Relaxed structures from a DFT study of interstitial N next to interstitial O in SiC (P63mc)

They can include metastable forms and reference structures, such as a clean host or a free molecule. Learned potentials proposed many of the starting structures, and made any amorphous part.

A periodic cell (C200NOSi200, charge -1), relaxed in r2SCAN:
402
Lattice="15.3894 0 0 -7.6947 13.3276 0 0 0 20.1543" pbc="T T T"
Si 0 0.001 0.001
Si 3.077 -0.001 -0.001
Si 6.155 0.003 0.004
Si 9.234 0.003 0.004
Si 12.312 -0.001 -0.001
Si 7.694 2.669 0.004
Si 6.156 5.334 0.001
Si 9.233 5.334 0.001
Si -4.618 7.999 -0.001
Si 4.618 7.999 -0.001
Si 7.694 7.998 0.002
Si -6.157 10.663 0.004
Si -3.08 10.664 0.001
Si 0 10.665 -0.001
Si 3.079 10.664 0.001
Si 6.156 10.663 0.004
C 0 0.005 1.884
C 3.077 0.002 1.88
C 6.155 0.007 1.89
C 9.234 0.007 1.89
C 12.312 0.002 1.88
C -1.542 2.673 1.875
C 1.541 2.673 1.875
C 4.621 2.674 1.88
C 7.694 2.672 1.89
C 10.768 2.674 1.88
C -3.084 5.343 1.874
C 0 5.347 1.864
C 3.083 5.343 1.874
C 6.156 5.338 1.888
C 9.233 5.338 1.888
C -4.619 8.005 1.886
C -1.545 8.01 1.873
C 1.544 8.01 1.873
C 4.618 8.005 1.886
C 7.694 8.003 1.89
C -6.157 10.669 1.891
C -3.081 10.67 1.887
C 0 10.671 1.884
C 3.08 10.67 1.887
C 6.157 10.669 1.891
Si 0 1.784 2.511
Si 3.084 1.78 2.504
Si 6.155 1.785 2.521
Si 9.234 1.785 2.521
Si 12.305 1.78 2.504
Si 4.616 4.45 2.517
Si 7.694 4.45 2.522
Si 10.773 4.45 2.517
Si -1.541 4.458 2.494
Si 1.541 4.458 2.494
Si -3.079 7.118 2.513
Si 0 7.13 2.492
Si 3.078 7.118 2.513
Si 6.155 7.115 2.521
Si 9.233 7.115 2.521
Si -4.618 9.782 2.522
Si -1.541 9.785 2.514
Si 1.54 9.785 2.514
Si 4.618 9.782 2.522
Si 7.694 9.781 2.525
Si -6.157 12.448 2.524
Si -3.081 12.448 2.523
Si 0 12.448 2.521
Si 3.081 12.448 2.523
Si 6.156 12.448 2.524
C 0 1.794 4.394
C 3.093 1.78 4.38
C 6.156 1.788 4.415
C 9.232 1.788 4.415
C 12.296 1.78 4.38
C -1.541 4.474 4.37
C 1.54 4.474 4.37
C 4.615 4.452 4.412
C 7.694 4.452 4.416
C 10.774 4.452 4.412
C -3.079 7.124 4.408
C 3.078 7.124 4.408
C 6.155 7.117 4.415
C 9.234 7.117 4.415
C 0 7.154 4.368
C -4.618 9.786 4.415
C -1.542 9.796 4.405
C 1.541 9.796 4.405
C 4.618 9.786 4.415
C 7.694 9.784 4.419
C -6.157 12.452 4.416
C -3.082 12.454 4.415
C 0 12.454 4.413
C 3.082 12.454 4.415
C 6.157 12.452 4.416
Si 6.152 0.011 5.04
Si 9.237 0.011 5.04
Si 1.564 2.689 4.98
Si 4.613 2.672 5.039
Si 7.694 2.674 5.041
Si 10.776 2.672 5.039
Si 13.825 2.689 4.98
Si -3.073 5.344 5.031
Si 3.072 5.344 5.031
Si 6.153 5.339 5.039
Si 9.235 5.339 5.039
Si 0 5.382 4.973
Si -4.617 8.009 5.038
Si -1.538 8.021 5.022
Si 1.538 8.021 5.022
Si 4.616 8.009 5.038
Si 7.694 8.007 5.04
Si -6.156 10.678 5.044
Si -3.08 10.68 5.037
Si 0 10.679 5.033
Si 3.08 10.68 5.037
Si 6.156 10.678 5.044
Si 0 0.02 5.051
Si 3.071 0.019 5.054
Si 12.318 0.019 5.054
C 1.612 2.732 6.804
C 13.777 2.732 6.804
C 0 5.424 6.813
C 0 0.003 6.928
C 3.058 0.029 6.94
C 6.154 0.012 6.929
C 9.235 0.012 6.929
C 12.331 0.029 6.94
C 4.622 2.676 6.932
C 7.694 2.674 6.93
C 10.766 2.676 6.932
C 6.155 5.339 6.928
C 9.234 5.339 6.928
C -3.082 5.356 6.925
C 3.082 5.356 6.925
C -4.619 8.009 6.927
C -1.544 8.032 6.909
C 1.543 8.032 6.909
C 4.618 8.009 6.927
C 7.694 8.003 6.929
C -6.155 10.671 6.933
C -3.082 10.682 6.924
C 0 10.682 6.921
C 3.082 10.682 6.924
C 6.155 10.671 6.933
Si 0 3.614 7.386
Si 3.067 3.568 7.537
Si 12.322 3.568 7.537
Si -1.533 6.251 7.523
Si 1.533 6.251 7.523
Si -3.081 8.907 7.55
Si 0 8.907 7.546
Si 3.08 8.907 7.55
Si 4.602 0.893 7.559
Si 7.694 0.895 7.557
Si 10.787 0.893 7.559
Si 1.484 0.978 7.616
Si 13.905 0.978 7.616
Si 6.154 3.557 7.557
Si 9.235 3.557 7.557
Si 4.614 6.231 7.555
Si 7.694 6.224 7.556
Si 10.775 6.231 7.555
Si 6.155 8.895 7.557
Si 9.234 8.895 7.557
Si -4.621 11.578 7.559
Si -1.542 11.564 7.554
Si 1.541 11.564 7.554
Si 4.621 11.578 7.559
Si 7.694 11.568 7.557
O 0 2.074 8.393
N 0 4.138 9.045
C -1.57 6.311 9.432
C 1.569 6.311 9.432
C -3.087 8.898 9.448
C 0 8.909 9.448
C 3.086 8.898 9.448
C 1.636 0.734 9.523
C 13.753 0.734 9.523
C 4.628 0.876 9.464
C 7.694 0.888 9.457
C 10.76 0.876 9.464
C 3.045 3.527 9.464
C 6.153 3.549 9.456
C 9.236 3.549 9.456
C 12.344 3.527 9.464
C 4.607 6.207 9.452
C 7.694 6.21 9.454
C 10.781 6.207 9.452
C 6.154 8.867 9.454
C 9.235 8.867 9.454
C -4.595 11.504 9.46
C 4.595 11.504 9.46
C 7.694 11.51 9.459
C -1.538 11.554 9.455
C 1.538 11.554 9.455
C 0 2.838 9.603
Si 0 5.52 10.007
Si 6.162 -0.001 10.08
Si 9.227 -0.001 10.08
Si 4.615 2.654 10.078
Si 7.694 2.662 10.077
Si 10.773 2.654 10.078
Si -3.051 5.325 10.064
Si 3.051 5.325 10.064
Si 6.15 5.325 10.073
Si 9.238 5.325 10.073
Si -4.612 7.987 10.071
Si -1.555 8.043 10.068
Si 1.554 8.043 10.068
Si 4.611 7.987 10.071
Si 7.694 7.985 10.074
Si -3.07 10.649 10.077
Si 3.069 10.649 10.077
Si 6.148 10.641 10.076
Si 9.241 10.641 10.076
Si 0 10.673 10.074
Si -4.557 13.246 10.111
Si 4.556 13.246 10.111
Si 7.694 13.267 10.102
Si 1.681 2.452 10.226
Si 13.708 2.452 10.226
C 0 5.293 11.905
C 4.62 2.652 11.976
C 7.694 2.659 11.969
C 10.769 2.652 11.976
C 3.073 5.32 11.959
C 6.154 5.322 11.966
C 9.235 5.322 11.966
C 12.316 5.32 11.959
C -1.537 7.992 11.962
C 1.536 7.992 11.962
C 4.613 7.986 11.964
C 7.694 7.986 11.966
C 10.776 7.986 11.964
C -3.069 10.647 11.973
C 3.068 10.647 11.973
C 6.151 10.647 11.971
C 9.237 10.647 11.971
C 0 10.657 11.969
C -4.589 13.294 12.006
C -1.535 13.318 11.975
C 1.534 13.318 11.975
C 4.589 13.294 12.006
C 7.694 13.3 11.994
C 1.576 2.617 12.065
C 13.812 2.617 12.065
Si 0 1.741 12.636
Si 6.161 1.768 12.601
Si 9.228 1.768 12.601
Si -1.545 4.422 12.586
Si 1.544 4.422 12.586
Si 4.615 4.432 12.594
Si 7.694 4.435 12.595
Si 10.774 4.432 12.594
Si -3.074 7.098 12.589
Si 0 7.09 12.576
Si 3.074 7.098 12.589
Si 6.154 7.099 12.593
Si 9.235 7.099 12.593
Si -4.612 9.761 12.597
Si -1.534 9.763 12.601
Si 1.533 9.763 12.601
Si 4.611 9.761 12.597
Si 7.694 9.763 12.597
Si -6.146 12.419 12.613
Si -3.062 12.416 12.619
Si 0 12.431 12.603
Si 3.061 12.416 12.619
Si 6.145 12.419 12.613
Si 3.113 1.74 12.652
Si 12.276 1.74 12.652
C 0 1.758 14.52
C 3.095 1.757 14.531
C 6.159 1.768 14.499
C 9.23 1.768 14.499
C 12.294 1.756 14.531
C -1.536 4.432 14.487
C 1.536 4.432 14.487
C 4.615 4.433 14.492
C 7.694 4.436 14.492
C 10.773 4.433 14.492
C -3.077 7.099 14.487
C 0 7.09 14.477
C 3.077 7.099 14.487
C 6.155 7.101 14.491
C 9.234 7.101 14.491
C -4.614 9.764 14.495
C -1.536 9.763 14.496
C 1.535 9.763 14.496
C 4.613 9.764 14.495
C 7.694 9.765 14.495
C -6.152 12.427 14.508
C -3.067 12.424 14.511
C 0 12.43 14.5
C 3.067 12.424 14.511
C 6.151 12.427 14.508
Si 1.543 2.653 15.122
Si 4.625 2.658 15.129
Si 7.694 2.659 15.119
Si 10.764 2.658 15.129
Si 13.846 2.653 15.122
Si 0 5.319 15.112
Si 3.076 5.323 15.111
Si 6.155 5.324 15.113
Si 9.234 5.324 15.113
Si 12.313 5.323 15.111
Si -1.537 7.985 15.108
Si 1.537 7.985 15.108
Si 4.615 7.988 15.113
Si 7.694 7.989 15.114
Si 10.774 7.988 15.113
Si -3.074 10.649 15.122
Si 3.073 10.649 15.122
Si 0 10.654 15.119
Si 6.154 10.651 15.12
Si 9.235 10.651 15.12
Si -4.609 13.309 15.135
Si -1.535 13.319 15.125
Si 1.534 13.319 15.125
Si 4.608 13.309 15.135
Si 7.694 13.311 15.13
C 1.541 2.661 17.008
C 4.621 2.663 17.013
C 7.694 2.663 17.008
C 10.767 2.663 17.013
C 13.848 2.661 17.008
C 0 5.326 16.999
C 3.078 5.326 17
C 6.156 5.328 17.003
C 9.233 5.328 17.003
C 12.311 5.326 17
C -1.538 7.991 16.998
C 1.537 7.991 16.998
C 4.616 7.992 17.002
C 7.694 7.992 17.004
C 10.772 7.992 17.002
C -3.077 10.655 17.009
C 0 10.659 17.007
C 3.076 10.655 17.009
C 6.155 10.655 17.008
C 9.234 10.655 17.008
C -4.615 13.318 17.018
C -1.537 13.325 17.012
C 1.537 13.325 17.012
C 4.614 13.318 17.018
C 7.694 13.319 17.014
Si 1.539 0.883 17.639
Si 4.618 0.885 17.642
Si 7.694 0.887 17.642
Si 10.771 0.885 17.642
Si 13.85 0.883 17.639
Si 0 3.55 17.633
Si 3.079 3.552 17.636
Si 6.158 3.553 17.639
Si 9.231 3.553 17.639
Si 12.31 3.552 17.636
Si -1.54 6.216 17.629
Si 1.539 6.216 17.629
Si 4.617 6.216 17.632
Si 7.694 6.217 17.635
Si 10.772 6.216 17.632
Si -3.078 8.88 17.633
Si 0 8.881 17.631
Si 3.077 8.88 17.633
Si 6.155 8.88 17.636
Si 9.233 8.88 17.636
Si -4.617 11.543 17.641
Si -1.539 11.547 17.639
Si 1.539 11.547 17.639
Si 4.616 11.543 17.641
Si 7.694 11.543 17.641
C 1.539 0.889 19.53
C 4.617 0.89 19.533
C 7.694 0.891 19.535
C 10.772 0.89 19.533
C 13.85 0.889 19.53
C 0 3.556 19.523
C 3.079 3.557 19.527
C 6.158 3.558 19.531
C 9.231 3.558 19.531
C 12.309 3.557 19.527
C -1.541 6.223 19.52
C 1.541 6.223 19.52
C 4.619 6.222 19.525
C 7.694 6.222 19.53
C 10.77 6.222 19.525
C -3.08 8.887 19.525
C 0 8.887 19.524
C 3.08 8.887 19.525
C 6.156 8.886 19.531
C 9.232 8.886 19.531
C -4.618 11.549 19.532
C 4.618 11.549 19.532
C 7.694 11.549 19.533
C -1.54 11.553 19.532
C 1.539 11.553 19.532
Si -1.54 2.668 20.149
Si 1.539 2.668 20.149
Si -3.081 5.336 20.146
Si 0 5.336 20.14
Si 3.08 5.336 20.146
Si -1.542 8 20.145
Si 1.541 8 20.145
Si 4.619 2.67 20.152
Si 10.77 2.67 20.152
